Relaxed point defects in InSbS (C2/m)

Each is one defect in a periodic cell, named by the atoms that it adds and removes. Nearby atoms may have rearranged, and its site needn't be the most stable one. Unless it was free, the lattice is the bulk crystal's, which may come from another functional.

One interstitial Sb atom (In16S16Sb17, charge +3), relaxed in r2SCAN+rVV10:
49
Lattice="3.0552 7.9673 -7.2529 3.0552 -7.9673 -7.2529 -9.1798 0 -7.2597" pbc="T T T"
Sb -2.609 0.066 -18.542
S -4.415 -2.023 -15.359
S 1.676 0.03 -15.361
S -4.401 6.006 -15.351
S -4.431 -5.95 -15.321
In 4.271 0.061 -15.276
S -4.427 1.938 -15.313
In -1.845 1.912 -15.272
In -1.842 -2.039 -15.196
In 1.844 -1.911 -13.754
In 1.838 2.037 -13.829
In -4.4 3.985 -13.811
In -4.336 -3.971 -13.72
In -4.268 -0.063 -13.749
S -1.674 -0.031 -13.667
S -1.71 -3.979 -13.604
S -1.781 3.963 -13.635
Sb -5.8 3.986 -11.378
Sb 0.43 -5.926 -11.344
Sb 0.608 -1.979 -11.265
Sb -5.524 -0.21 -11.277
Sb 0.853 5.941 -11.265
Sb -5.537 -3.927 -11.21
Sb 0.827 2.019 -11.242
Sb -1.53 3.985 -10.888
Sb 2.479 -4.044 -10.564
Sb -3.662 -5.991 -10.508
Sb 2.608 -0.065 -10.484
Sb -3.912 2.029 -10.511
Sb -3.89 5.942 -10.533
Sb -3.487 -2.045 -10.431
Sb 2.736 3.98 -10.399
S -1.348 -3.99 -8.168
S -1.331 -0.015 -8.152
In 1.275 -3.995 -8.056
S -1.281 4.005 -8.137
In -4.874 -1.921 -8
In 1.277 -0.025 -8.023
In 1.337 3.98 -7.967
In -4.914 2.019 -7.915
In -1.198 -2.016 -6.608
S 1.374 -2.017 -6.454
In -7.39 0.024 -6.5
In -1.24 1.919 -6.522
S 1.37 6.025 -6.462
S 1.357 -5.943 -6.416
S -4.783 0.015 -6.373
S 1.342 1.96 -6.424
Sb -0.585 0.209 -3.242

One interstitial Sb atom (In16S16Sb17, charge -1), relaxed in r2SCAN+rVV10:
49
Lattice="3.0552 7.9673 -7.2529 3.0552 -7.9673 -7.2529 -9.1798 0 -7.2597" pbc="T T T"
Sb -1.993 -0.159 -18.701
Sb -4.146 -1.584 -17
In -1.71 -1.985 -15.595
S -4.304 5.885 -15.592
S -4.392 1.851 -15.418
S 1.724 0.17 -15.291
In -1.817 1.823 -15.311
In 4.321 0.198 -15.247
S -5.185 -2.189 -14.773
S -1.673 -3.932 -13.872
In -4.282 3.926 -13.899
S -1.673 3.901 -13.835
In -4.191 -4.241 -13.71
In 1.859 -1.83 -13.713
S -1.747 -0.168 -13.739
In -4.307 -0.042 -13.72
In 1.785 2.181 -13.7
Sb 0.495 -5.895 -11.275
Sb -5.487 -4.174 -11.261
Sb 0.55 -1.819 -11.264
Sb 0.395 2.204 -11.276
Sb -5.414 3.948 -11.322
Sb -5.505 -0.016 -11.227
Sb 0.57 6.172 -11.152
Sb -3.569 -2.082 -10.684
Sb -3.216 5.721 -10.711
Sb -3.436 1.892 -10.643
Sb 2.426 -3.868 -10.5
Sb 2.449 0.225 -10.506
Sb 2.448 4.092 -10.53
Sb -3.438 -5.997 -10.439
S -7.32 1.966 -8.269
In -4.766 -2.12 -8.198
In -4.703 2.02 -8.187
S -1.358 0.168 -8.078
S -1.398 -3.809 -8.049
In 1.232 -3.749 -7.953
In 1.223 0.103 -7.977
S -1.295 4.12 -8.018
In 1.291 4.116 -7.994
In -7.162 -0.089 -6.8
S -4.589 -0.051 -6.688
In -1.403 -1.806 -6.464
S 1.339 -5.79 -6.401
In -1.2 2.125 -6.447
S 1.388 2.118 -6.41
S 1.399 6.141 -6.439
S 1.13 -1.815 -6.293
Sb -0.522 0.195 -3.229

One interstitial Sb atom (In16S16Sb17, charge -3), relaxed in r2SCAN+rVV10:
49
Lattice="3.0552 7.9673 -7.2529 3.0552 -7.9673 -7.2529 -9.1798 0 -7.2597" pbc="T T T"
Sb -2.523 0.016 -18.542
S -4.196 -1.965 -15.493
S -4.463 -5.856 -15.402
S -4.48 1.94 -15.362
S -4.246 5.981 -15.39
In -1.669 -1.971 -15.294
In -1.88 1.997 -15.276
S 1.716 0.022 -15.237
In 4.363 0 -15.031
In -4.318 -3.872 -13.786
In -4.311 -0.068 -13.777
In 1.751 2.12 -13.771
In -4.411 4.003 -13.844
S -1.7 -3.938 -13.676
In 1.735 -1.998 -13.706
S -1.691 0.002 -13.692
S -1.889 3.799 -13.524
S 4.285 -2.02 -13.401
Sb 0.463 -6.127 -11.279
Sb -5.636 -3.955 -11.291
Sb -5.6 0 -11.27
Sb 0.469 2.027 -11.289
Sb -5.592 4.02 -11.285
Sb 0.517 -1.995 -11.207
Sb 2.416 -4.094 -10.657
Sb 2.481 0.052 -10.652
Sb -3.601 5.997 -10.612
Sb 0.467 5.963 -10.63
Sb -3.661 -5.947 -10.521
Sb -3.715 -1.991 -10.481
Sb -3.672 2.026 -10.52
Sb 2.441 3.875 -10.303
S -1.291 -4.051 -8.276
S -1.266 0.045 -8.291
In 1.212 -4.15 -8.151
In 1.235 0.161 -8.174
In -4.929 2.04 -8.014
S -1.379 3.915 -7.945
In 1.24 3.948 -7.755
In -4.418 -1.969 -7.666
S 2.089 -1.991 -7.112
In -7.514 0.034 -6.638
In -1.863 -2.001 -6.462
In -1.296 1.797 -6.495
S -4.983 0.217 -6.294
S 1.269 -5.812 -6.235
S 1.282 1.813 -6.248
Sb 0.63 -2.057 -5.101
Sb -0.535 0.025 -3.126

One interstitial Sb atom (In16S16Sb17, charge +2, atomic moments summing to 0.5 μB), relaxed in r2SCAN+rVV10:
49
Lattice="3.0552 7.9673 -7.2529 3.0552 -7.9673 -7.2529 -9.1798 0 -7.2597" pbc="T T T"
Sb -2.75 0.191 -18.541
S 1.669 -0.007 -15.393
S -4.454 -5.876 -15.264
S -4.408 -1.983 -15.296
In 4.253 0.032 -15.347
S -4.429 6.057 -15.326
In -1.828 -1.978 -15.229
In -1.862 1.947 -15.241
S -4.442 1.971 -15.24
In 1.859 -1.948 -13.788
In 1.822 1.976 -13.799
In -4.423 4.044 -13.765
In -4.31 -3.91 -13.651
In -4.256 -0.032 -13.681
S -1.68 -3.911 -13.597
S -1.672 0.006 -13.636
S -1.805 4.005 -13.629
Sb 0.424 -6.015 -11.422
Sb 0.644 -1.999 -11.29
Sb -5.798 4.143 -11.326
Sb 0.898 5.843 -11.295
Sb -5.515 -3.842 -11.152
Sb -5.536 -0.152 -11.221
Sb 0.798 1.838 -11.209
Sb -1.533 3.979 -10.883
Sb 2.455 -4.125 -10.622
Sb -3.854 6.128 -10.564
Sb -3.704 -5.969 -10.487
Sb 2.747 -0.193 -10.492
Sb -3.962 2.127 -10.475
Sb 2.738 3.827 -10.451
Sb -3.477 -1.956 -10.352
S -1.381 -4.055 -8.175
S -1.283 -0.067 -8.195
In 1.247 -4.058 -8.124
In 1.346 -0.083 -8.071
S -1.252 3.959 -8.146
In -4.908 -1.867 -7.951
In 1.368 3.925 -8.01
In -4.942 2.066 -7.874
In -1.172 -2.066 -6.643
In -1.199 1.864 -6.569
S 1.347 -5.985 -6.479
S 1.394 -2.092 -6.509
In -7.457 0.079 -6.453
S 1.376 1.908 -6.453
S 1.384 5.997 -6.534
S -4.828 0.066 -6.327
Sb -0.574 0.148 -3.299

One interstitial Sb atom (In16S16Sb17, charge -2, atomic moments summing to 0.5 μB), relaxed in r2SCAN+rVV10:
49
Lattice="3.0552 7.9673 -7.2529 3.0552 -7.9673 -7.2529 -9.1798 0 -7.2597" pbc="T T T"
Sb -2.536 0.023 -18.546
S -4.191 -1.957 -15.489
S -4.473 -5.854 -15.373
S -4.478 1.932 -15.353
S -4.239 5.983 -15.384
In -1.665 -1.97 -15.316
In -1.882 1.987 -15.304
S 1.737 0.012 -15.233
In 4.376 0.018 -14.999
In -4.304 -3.857 -13.775
In -4.283 -0.069 -13.767
In 1.758 2.109 -13.764
In -4.408 3.994 -13.836
S -1.688 -3.938 -13.698
In 1.738 -1.999 -13.688
S -1.668 0.007 -13.71
S -1.862 3.824 -13.568
S 4.295 -2.026 -13.402
Sb 0.431 -6.098 -11.271
Sb -5.588 -3.946 -11.259
Sb 0.442 2.016 -11.309
Sb -5.61 4.006 -11.292
Sb 0.508 -1.993 -11.208
Sb -5.556 -0.011 -11.25
Sb 0.419 5.97 -10.759
Sb 2.409 -4.09 -10.654
Sb 2.457 0.064 -10.641
Sb -3.621 5.991 -10.635
Sb -3.639 -5.97 -10.531
Sb -3.659 2.039 -10.517
Sb -3.652 -1.99 -10.448
Sb 2.391 3.891 -10.321
In 1.21 -4.122 -8.153
S -1.316 -4.009 -8.23
S -1.316 -0.021 -8.202
In 1.209 0.137 -8.168
In -4.942 2.05 -8.036
S -1.386 3.914 -7.936
In -4.525 -1.978 -7.709
In 1.222 3.941 -7.746
S 2.105 -1.986 -7.106
In -7.498 0.038 -6.616
In -1.789 -2.016 -6.467
In -1.311 1.812 -6.465
S -4.942 0.186 -6.335
S 1.27 1.815 -6.267
S 1.273 -5.792 -6.249
Sb 0.696 -2.08 -5.068
Sb -0.586 0.016 -3.129

One interstitial S atom (In16S17Sb16, charge +2), relaxed in r2SCAN+rVV10:
49
Lattice="3.0552 7.9673 -7.2529 3.0552 -7.9673 -7.2529 -9.1798 0 -7.2597" pbc="T T T"
Sb -2.59 0.095 -18.456
S 1.703 -0.172 -15.6
S -4.451 -5.917 -15.391
S -4.523 -1.891 -15.402
S -4.481 2.233 -15.391
In -1.921 -1.9 -15.284
In 4.296 -0.124 -15.313
In -1.825 2.133 -15.331
S -4.415 6.074 -15.15
In 1.719 1.829 -14.03
In 1.751 -2.06 -13.898
In -4.375 -3.9 -13.835
In -4.471 0.027 -13.754
S -1.774 -3.879 -13.688
S -1.886 0.147 -13.748
S -1.69 4.062 -13.682
S 4.321 -1.931 -13.516
In -4.232 4.075 -13.523
Sb 0.295 1.739 -11.601
S 1.864 3.751 -11.485
Sb 0.583 -6.193 -11.356
Sb 0.439 -2.079 -11.423
Sb 0.451 5.888 -11.426
Sb -5.556 -3.969 -11.324
Sb -5.646 0.096 -11.22
Sb -5.671 4.002 -11.177
Sb 2.384 -0.029 -10.683
Sb 2.406 -4.06 -10.618
Sb -3.604 -5.927 -10.538
Sb -3.698 -1.923 -10.55
Sb -3.661 2.046 -10.472
Sb -3.722 6.028 -10.508
Sb 3.54 4.232 -9.524
S -1.423 -0.031 -8.267
S -1.469 -4.034 -8.216
In 1.169 -0.076 -8.168
S -1.162 3.881 -8.195
In 1.128 -4.05 -8.138
In -4.857 -1.881 -8.006
In -4.904 2.072 -7.985
In 1.358 3.95 -7.703
In -1.304 -2.018 -6.669
S 1.234 -6.041 -6.563
S 1.268 -2.056 -6.558
In -1.228 1.878 -6.607
S -4.825 0.076 -6.389
In -7.416 0.225 -6.396
S 1.35 1.779 -6.404
Sb -0.507 -0.255 -3.284

One interstitial S atom (In16S17Sb16, charge +4), loosely relaxed in r2SCAN+rVV10:
49
Lattice="3.0552 7.9673 -7.2529 3.0552 -7.9673 -7.2529 -9.1798 0 -7.2597" pbc="T T T"
Sb -2.414 0.034 -18.536
S -4.377 -5.97 -15.403
S -4.39 -2.013 -15.396
S -4.41 1.962 -15.35
S -4.391 5.99 -15.376
S 1.626 0.02 -15.3
In -1.824 1.967 -15.277
In -1.801 -2.034 -15.239
In 4.212 0.043 -15.203
In -4.302 -3.989 -13.806
In 1.812 -1.972 -13.752
In -4.224 -0.047 -13.814
In 1.79 2.04 -13.804
In -4.341 3.982 -13.821
S -1.638 -0.02 -13.726
S -1.697 -3.977 -13.636
S -1.717 3.968 -13.629
Sb -5.668 3.981 -11.361
Sb 0.37 -5.875 -11.335
Sb -5.484 -3.952 -11.284
Sb 0.504 -2.031 -11.282
Sb -5.31 -0.091 -11.267
Sb 0.673 5.817 -11.281
Sb 0.68 2.104 -11.233
S -1.488 3.996 -10.894
Sb -3.58 -5.944 -10.5
Sb 2.421 -4.018 -10.496
Sb 2.398 -0.052 -10.488
Sb -3.689 2.121 -10.494
Sb -3.705 5.885 -10.537
Sb -3.454 -2.081 -10.45
Sb 2.653 3.98 -10.381
S -1.366 -3.995 -8.162
S -1.318 4.001 -8.154
S -1.388 0.003 -8.083
In 1.245 -3.981 -7.973
In -4.865 -1.98 -8.017
In 1.214 -0.024 -7.949
In -4.849 2.018 -7.948
In 1.298 3.984 -7.932
In -1.273 -2.029 -6.598
In -7.336 0.024 -6.564
In -1.256 1.985 -6.506
S 1.323 -5.952 -6.379
S 1.306 -2.005 -6.372
S -4.734 -0.002 -6.437
S 1.326 1.969 -6.384
S 1.346 6.009 -6.412
Sb -0.833 0.11 -3.253

One interstitial S atom (In16S17Sb16, charge -2), relaxed in r2SCAN+rVV10:
49
Lattice="3.0552 7.9673 -7.2529 3.0552 -7.9673 -7.2529 -9.1798 0 -7.2597" pbc="T T T"
Sb -2.558 0.045 -18.78
In -1.819 1.931 -15.554
S -4.317 -5.938 -15.527
In -1.794 -1.957 -15.485
S -4.409 1.984 -15.531
S -4.386 -2.009 -15.445
S 1.711 -0.024 -15.148
In 4.32 -0.015 -15.139
S -1.652 4.004 -14.127
In -4.207 4.002 -13.975
In -4.192 -4.002 -13.897
S -1.62 -3.977 -13.894
In -4.337 0.024 -13.884
S -1.721 0.03 -13.862
In 1.824 -1.935 -13.466
In 1.776 1.95 -13.505
Sb -5.445 -3.987 -11.419
Sb -5.684 0.063 -11.442
Sb -5.378 3.959 -11.444
Sb 0.558 -6.11 -11.001
Sb 0.514 -1.893 -11.031
Sb 0.394 1.962 -11.035
Sb 0.378 5.988 -11.008
S -1.505 3.942 -10.923
Sb -3.616 -1.852 -10.791
Sb -3.4 1.98 -10.763
Sb -3.56 -6.059 -10.735
Sb -3.519 6.03 -10.72
Sb 2.383 -3.976 -10.348
Sb 2.326 3.971 -10.333
Sb 2.584 -0.048 -10.248
S -7.455 -1.97 -8.298
In -4.857 -1.929 -8.339
In -4.752 1.999 -8.277
S -1.44 -4.006 -7.87
In 1.129 -3.973 -7.868
S -1.389 -0.002 -7.867
In 1.203 -0.021 -7.834
In 1.16 3.968 -7.801
S -1.402 3.983 -7.671
In -7.309 0.023 -6.704
S -4.726 -0.005 -6.661
S 1.324 -5.963 -6.311
In -1.361 -2.006 -6.253
S 1.252 -2.025 -6.249
In -1.262 1.938 -6.207
S 1.332 1.97 -6.228
S 1.363 5.985 -6.246
Sb -0.438 -0.059 -3.076

One interstitial S atom (In16S17Sb16, charge +1, atomic moments summing to 0.5 μB), relaxed in r2SCAN+rVV10:
49
Lattice="3.0552 7.9673 -7.2529 3.0552 -7.9673 -7.2529 -9.1798 0 -7.2597" pbc="T T T"
Sb -2.588 0.038 -18.406
S 1.681 -0.135 -15.587
In 4.266 -0.079 -15.364
S -4.485 -5.958 -15.297
S -4.497 -1.977 -15.283
In -1.901 -2.005 -15.233
S -4.428 1.978 -15.238
In -1.85 1.96 -15.214
S -4.39 5.98 -15.102
In 1.703 1.893 -14.04
In 1.795 -2.031 -13.895
In -4.356 -3.965 -13.705
In -4.372 -0.024 -13.656
S -1.75 -3.972 -13.629
S 4.356 -1.892 -13.576
S -1.76 -0.033 -13.622
In -4.293 3.908 -13.577
S -1.715 3.957 -13.614
Sb 0.256 1.779 -11.632
S 1.654 3.919 -11.621
Sb 0.26 6.073 -11.644
Sb 0.568 -6.054 -11.432
Sb 0.527 -2.028 -11.41
Sb -5.523 -4.015 -11.182
Sb -5.618 -0.02 -11.165
Sb -5.686 3.961 -11.186
Sb 2.428 0.09 -10.712
Sb 2.46 -4.033 -10.613
Sb -3.734 5.953 -10.477
Sb -3.607 -6.015 -10.43
Sb -3.643 -1.974 -10.438
Sb -3.701 2.009 -10.441
Sb 3.369 4.682 -9.847
S -1.45 -4.003 -8.277
S -1.353 0.097 -8.342
S -1.151 3.971 -8.254
In 1.142 -4.012 -8.162
In 1.241 0.02 -8.191
In -4.938 2.018 -7.958
In -4.848 -1.979 -7.916
In 1.416 4.051 -7.893
In -1.332 -1.926 -6.794
In -1.184 1.988 -6.65
S 1.222 -6.005 -6.591
S 1.236 -1.99 -6.607
S 1.398 1.918 -6.491
S -4.848 0.038 -6.354
In -7.442 0.122 -6.366
Sb -0.562 -0.358 -3.334

In in place of one Sb atom (In17S16Sb15, charge +2), loosely relaxed in r2SCAN+rVV10:
48
Lattice="3.0552 7.9673 -7.2529 3.0552 -7.9673 -7.2529 -9.1798 0 -7.2597" pbc="T T T"
Sb -2.22 1.523 -18.332
In -3.989 -0.871 -18.202
In -1.883 1.862 -15.554
S -4.424 -1.96 -15.363
S -4.505 1.93 -15.363
In -1.811 -2.039 -15.333
S 1.795 0.104 -15.34
In 4.407 0.113 -15.285
S -4.295 -6.104 -15.152
S -4.377 6.141 -14.87
S -1.588 -0.005 -13.867
S -1.63 3.781 -13.909
In -4.239 -4.003 -13.767
In 1.87 -1.876 -13.778
In 1.936 2.098 -13.783
S -1.641 -3.957 -13.714
In -4.2 0.001 -13.73
In -4.208 3.86 -13.721
S 4.488 -1.825 -13.555
Sb -5.755 -3.637 -11.447
Sb -5.661 3.509 -11.366
Sb 0.652 -5.926 -11.264
Sb 0.555 -2.041 -11.335
Sb 0.772 2.181 -11.252
Sb 0.618 5.996 -11.264
Sb -5.366 -0.095 -11.201
Sb -4.33 5.953 -10.804
Sb 2.584 -3.922 -10.537
Sb 2.376 -0.038 -10.5
Sb -3.452 1.949 -10.45
Sb -3.527 -2.173 -10.391
Sb 2.673 4.159 -10.415
S -1.27 -3.924 -8.141
In 1.316 -3.881 -8.062
S -1.28 0.059 -8.108
S -1.233 4.096 -8.089
In -4.89 -1.979 -7.955
In -4.782 1.948 -7.992
In 1.345 4.063 -7.95
In 1.289 0.051 -7.948
S 1.478 -5.866 -6.47
In -1.207 -1.951 -6.525
In -1.197 2.066 -6.527
S 1.391 -1.932 -6.432
S -4.472 -0.006 -6.351
S 1.402 2.041 -6.418
In -6.973 0.132 -5.971
Sb -0.484 0.024 -3.285

In in place of one Sb atom (In17S16Sb15, charge -2), relaxed in r2SCAN+rVV10:
48
Lattice="3.0552 7.9673 -7.2529 3.0552 -7.9673 -7.2529 -9.1798 0 -7.2597" pbc="T T T"
In -3.026 -0.06 -18.392
S -4.408 -5.951 -15.403
In -1.804 -1.991 -15.35
In -1.826 1.974 -15.361
S -4.405 5.915 -15.425
S -4.422 -1.997 -15.324
S 1.763 -0.004 -15.339
S -4.449 1.974 -15.31
In 4.377 -0.007 -15.199
In -4.278 -4.032 -13.775
In 1.801 -1.998 -13.766
In 1.807 1.994 -13.765
In -4.287 4.016 -13.774
S -1.69 -3.995 -13.735
In -4.271 -0.015 -13.74
S -1.69 -0.004 -13.715
S -1.694 3.974 -13.734
Sb -5.53 -4.016 -11.293
Sb 0.577 -1.991 -11.258
Sb -5.521 -0.016 -11.265
Sb 0.559 1.987 -11.27
Sb -5.5 4.034 -11.273
Sb 0.555 -5.981 -11.201
Sb 0.563 5.981 -11.224
Sb -3.724 -6.121 -10.604
Sb -3.647 6.085 -10.569
Sb 2.514 -3.983 -10.488
Sb -3.616 -2.033 -10.531
Sb 2.52 0.007 -10.49
Sb -3.619 2.006 -10.537
Sb 2.499 3.973 -10.49
S -1.343 -3.961 -8.066
In -4.915 -1.984 -8.064
In -4.916 1.963 -8.069
S -1.378 3.953 -8.062
In 1.25 -3.963 -8
S -1.385 0.002 -8.049
In 1.206 0.005 -8.028
In 1.215 3.944 -8.018
In -1.252 -1.987 -6.466
S -4.733 -0.009 -6.498
In -1.274 1.983 -6.453
S 1.352 -5.948 -6.409
S 1.346 -1.971 -6.42
S 1.329 1.974 -6.414
S 1.34 5.923 -6.426
In -7.484 -0.02 -6.305
Sb -0.536 -0.002 -3.215

In in place of one Sb atom (In17S16Sb15, charge -4), loosely relaxed in r2SCAN+rVV10:
48
Lattice="3.0552 7.9673 -7.2529 3.0552 -7.9673 -7.2529 -9.1798 0 -7.2597" pbc="T T T"
In -3.001 0.058 -18.363
S -4.384 1.849 -15.504
S -4.409 -5.904 -15.439
S -4.382 -2.017 -15.378
In -1.75 -1.963 -15.383
S 1.817 -0.074 -15.418
In -1.808 2.003 -15.351
In 4.433 -0.012 -15.077
In -4.693 4.056 -14.038
In -4.235 -4.008 -13.802
S -1.642 -4.002 -13.795
In 1.838 -2.032 -13.788
In -4.286 -0.011 -13.814
In 1.706 1.926 -13.8
S -1.964 4.005 -13.766
S -1.704 0.01 -13.704
S 4.323 -1.822 -13.343
Sb -5.437 -4.018 -11.289
Sb 0.496 -2.003 -11.313
Sb -5.497 -0.023 -11.301
Sb 0.515 2.004 -11.267
Sb -5.514 4.078 -11.251
Sb 0.55 -6.032 -11.214
Sb 0.574 5.985 -11.163
Sb -3.597 -6.073 -10.564
Sb -3.628 2.051 -10.595
Sb 2.484 3.932 -10.62
Sb -3.639 6.097 -10.621
Sb 2.427 -3.97 -10.473
Sb -3.571 -1.987 -10.521
Sb 2.433 -0.022 -10.514
S -7.419 -1.864 -8.359
In -4.925 -1.965 -8.071
S -1.357 0.002 -8.051
In -4.91 1.958 -8.128
In 1.172 -3.981 -7.978
S -1.415 -3.933 -8.019
In 1.239 -0.016 -7.973
S -1.01 3.904 -8.014
In 1.749 3.94 -7.695
S -4.736 0.019 -6.511
In -1.253 -1.97 -6.401
S 1.345 -2.024 -6.391
In -7.501 0.004 -6.362
In -1.181 1.959 -6.428
S 1.259 -5.901 -6.348
S 1.333 1.727 -6.169
Sb -0.523 -0.003 -3.151

In in place of one Sb atom (In17S16Sb15, charge +1, atomic moments summing to 0.5 μB), loosely relaxed in r2SCAN+rVV10:
48
Lattice="3.0552 7.9673 -7.2529 3.0552 -7.9673 -7.2529 -9.1798 0 -7.2597" pbc="T T T"
Sb -2.272 1.419 -18.281
In -3.9 -1.221 -18.199
In -1.857 1.869 -15.538
S 1.779 0.101 -15.369
S -4.371 -1.996 -15.337
In -1.755 -2.03 -15.338
In 4.389 0.125 -15.315
S -4.493 1.945 -15.33
S -4.309 -6.102 -15.099
S -4.369 6.174 -14.862
S -1.641 3.808 -13.896
In 1.873 -1.882 -13.792
S -1.586 0.001 -13.842
In 1.881 2.086 -13.785
In -4.214 -4.005 -13.709
S -1.621 -3.961 -13.704
In -4.192 -0.01 -13.728
In -4.221 3.893 -13.727
Sb -5.749 -3.698 -11.4
Sb 0.623 -5.897 -11.264
Sb 0.583 -1.959 -11.324
Sb 0.62 2.155 -11.299
Sb -5.613 3.697 -11.324
Sb 0.628 6.028 -11.261
Sb -5.392 -0.124 -11.22
Sb -3.865 5.897 -10.701
Sb 2.555 -3.901 -10.529
Sb 2.418 0.075 -10.53
Sb -3.519 1.944 -10.463
Sb 2.599 4.084 -10.489
Sb -3.533 -2.163 -10.387
S -1.294 -3.912 -8.129
In 1.293 -3.876 -8.052
S -1.335 0.082 -8.099
S -1.279 4.084 -8.105
In -4.888 -1.956 -7.952
In 1.242 0.084 -8.017
In -4.805 1.957 -7.988
In 1.307 4.034 -8.022
S 1.426 -5.871 -6.467
In -1.213 -1.93 -6.524
S 1.379 -1.896 -6.467
In -1.217 2.085 -6.518
S -4.458 0.01 -6.353
S 1.38 2.055 -6.432
S 1.431 6.094 -6.443
In -6.959 0.13 -5.907
Sb -0.484 0.069 -3.298

In in place of one Sb atom (In17S16Sb15, charge -1, atomic moments summing to 0.5 μB), relaxed in r2SCAN+rVV10:
48
Lattice="3.0552 7.9673 -7.2529 3.0552 -7.9673 -7.2529 -9.1798 0 -7.2597" pbc="T T T"
In -2.681 -0.009 -18.533
S -4.4 -5.906 -15.468
S -4.406 5.879 -15.472
S -4.459 -1.984 -15.308
In -1.856 -2.01 -15.313
S 1.747 -0.005 -15.32
S -4.466 1.959 -15.309
In -1.861 1.99 -15.316
In 4.35 -0.005 -15.215
In -4.317 -4.022 -13.774
In -4.323 3.998 -13.775
S -1.725 -3.992 -13.695
In 1.832 -1.992 -13.733
In -4.277 -0.013 -13.716
S -1.69 -0.009 -13.726
In 1.824 1.983 -13.734
S -1.729 3.972 -13.698
Sb -5.605 -3.953 -11.301
Sb -5.591 3.926 -11.294
Sb 0.555 -5.986 -11.22
Sb 0.603 -1.975 -11.234
Sb -5.496 -0.006 -11.226
Sb 0.597 1.96 -11.236
Sb 0.554 5.982 -11.219
Sb -3.761 -5.992 -10.557
Sb -3.76 5.976 -10.556
Sb 2.505 -3.998 -10.478
Sb -3.611 -2.05 -10.532
Sb 2.566 -0.005 -10.47
Sb -3.598 2.023 -10.53
Sb 2.5 3.984 -10.486
In -4.9 -2.011 -8.058
S -1.352 -0.005 -8.065
In -4.893 1.99 -8.058
S -1.35 -3.981 -8.043
In 1.242 -3.969 -7.991
In 1.248 -0.004 -8.004
S -1.353 3.976 -8.048
In 1.239 3.958 -7.999
In -7.51 -0.01 -6.57
In -1.252 -1.986 -6.464
S -4.813 -0.01 -6.508
In -1.255 1.981 -6.469
S 1.363 -5.961 -6.399
S 1.345 -1.981 -6.405
S 1.342 1.975 -6.409
S 1.369 5.947 -6.404
Sb -0.542 -0.004 -3.225

In in place of one S atom (In17S15Sb16, charge +1), relaxed in r2SCAN+rVV10:
48
Lattice="3.0552 7.9673 -7.2529 3.0552 -7.9673 -7.2529 -9.1798 0 -7.2597" pbc="T T T"
Sb -2.44 0.072 -18.623
S -4.502 -5.768 -15.46
S 1.662 0.004 -15.387
In -1.917 -1.895 -15.319
S -4.504 -1.842 -15.344
In 4.246 -0.035 -15.287
S -4.49 2.045 -15.289
In -1.901 1.967 -15.312
In -4.417 -3.832 -13.774
In 1.747 -1.988 -13.798
In 1.78 1.964 -13.752
S -1.723 0.037 -13.701
In -4.314 0.078 -13.651
In -4.261 4.063 -13.726
S -1.808 -3.766 -13.631
S -1.699 3.765 -13.561
Sb 0.503 -6.234 -11.346
Sb -5.635 -3.932 -11.272
Sb 0.412 -1.94 -11.345
Sb -5.646 4.03 -11.298
Sb 0.659 5.884 -11.251
Sb 0.581 1.939 -11.234
Sb -5.557 -0.004 -11.146
Sb 2.268 -3.999 -10.677
Sb -3.614 -2.018 -10.559
Sb 2.51 -0.101 -10.55
Sb -3.656 -5.872 -10.514
Sb -3.671 5.979 -10.536
Sb -3.721 2.073 -10.434
Sb 2.559 3.857 -10.424
S -1.422 -4.003 -8.073
In 1.179 -4.043 -8.107
S -1.345 -0.076 -8.098
In 1.288 -0.044 -8.051
S -1.369 3.945 -8.082
S -7.16 -1.864 -8.024
In 1.23 3.952 -7.975
In -4.516 -2.236 -7.885
In -4.952 2.155 -7.872
In -7.399 0.233 -6.655
In -1.205 1.942 -6.555
S 1.327 -5.989 -6.488
In -1.141 -2.051 -6.478
S 1.425 -2.07 -6.51
S 1.35 1.922 -6.42
S 1.296 5.967 -6.424
In -4.147 -0.041 -6.128
Sb -0.498 -0.083 -3.222

In in place of one S atom (In17S15Sb16, charge +3), relaxed in r2SCAN+rVV10:
48
Lattice="3.0552 7.9673 -7.2529 3.0552 -7.9673 -7.2529 -9.1798 0 -7.2597" pbc="T T T"
Sb -2.791 -0.031 -18.508
Sb -0.844 -1.904 -17.554
Sb -0.87 1.884 -17.577
S 1.819 0.026 -15.631
In 4.43 0.017 -15.424
S -4.502 -2.035 -15.16
S -4.492 1.986 -15.169
S -4.363 -6.036 -15.129
S -4.305 5.99 -15.131
In -1.934 -1.927 -14.99
In -1.928 1.853 -15.009
In 1.881 -1.972 -14
In 1.87 2.006 -13.976
In -4.369 -4.01 -13.574
In -4.51 -0.019 -13.6
In -4.32 3.961 -13.585
S -1.742 -3.983 -13.482
S -1.703 3.911 -13.506
S -1.862 -0.025 -13.358
Sb 0.603 -1.919 -11.503
Sb 0.581 1.969 -11.482
Sb -5.638 -3.93 -11.094
Sb -5.575 3.884 -11.101
Sb -5.606 -0.01 -11.047
Sb 2.489 -3.904 -10.707
Sb 2.564 0.036 -10.697
Sb 2.516 3.94 -10.721
Sb -3.557 -1.968 -10.47
Sb -3.534 1.91 -10.421
S -1.328 0.011 -8.359
S -1.361 -3.97 -8.296
S -1.352 3.999 -8.315
In 1.241 -3.941 -8.212
In 1.289 0.018 -8.224
In 1.264 3.978 -8.224
In -4.875 -2.396 -8.095
In -4.932 2.316 -8.076
In -1.197 -1.954 -6.763
In -1.188 1.987 -6.782
S 1.405 -5.929 -6.626
S 1.365 -1.963 -6.614
S 1.372 2.002 -6.623
S 1.408 5.961 -6.628
In -7.158 -0.026 -6.242
In -4.791 0.044 -4.314
Sb -2.32 -1.902 -4.216
Sb -2.281 1.889 -4.22
Sb -0.341 -0.021 -3.381
